Relaxed point defects in Ga2SnBeAs4 (Pmn21)

Each is one defect in a periodic cell, named by the atoms that it adds and removes. Nearby atoms may have rearranged, and its site needn't be the most stable one. Unless it was free, the lattice is the bulk crystal's, which may come from another functional.

One interstitial H atom (As16Be4Ga8HSn4, net moment 1 μB), relaxed in r2SCAN with the lattice free:
33
Lattice="0 6.9151 6.5764 -7.9735 0.001 -6.5774 15.947 -13.8343 13.1568" pbc="T T T"
As -2.192 -2.283 -0.809
As -3.983 1.039 -0.632
Sn 0.008 -1.12 0.01
H -3.983 3.766 1.558
As -3.983 5.209 2.119
As 1.749 -4.675 2.496
As -1.742 2.241 2.495
As 0.016 -1.019 2.63
Sn 3.99 -5.789 3.302
Ga 1.941 -2.366 3.317
Be 0.03 1.137 3.305
Ga -1.933 4.55 3.316
As 0.009 1.288 5.581
As 5.796 -9.209 5.737
As 2.199 -2.284 5.768
As 3.99 -5.884 5.93
Sn 7.973 -8.037 6.588
Ga 5.986 -4.598 6.586
Be 3.99 -1.144 6.588
Ga 1.995 2.319 6.606
As 3.99 -1.288 8.868
As 9.761 -11.539 9.045
As 6.193 -4.623 9.044
As 7.965 -7.936 9.209
Sn 11.964 -12.703 9.888
Ga 9.957 -9.227 9.86
Be 7.951 -5.78 9.884
Ga 5.997 -2.311 9.859
As 7.972 -5.629 12.16
As 10.158 -9.21 12.314
Be 11.964 -8.064 13.073
Ga 13.96 -11.514 13.186
Ga 9.969 -4.599 13.164
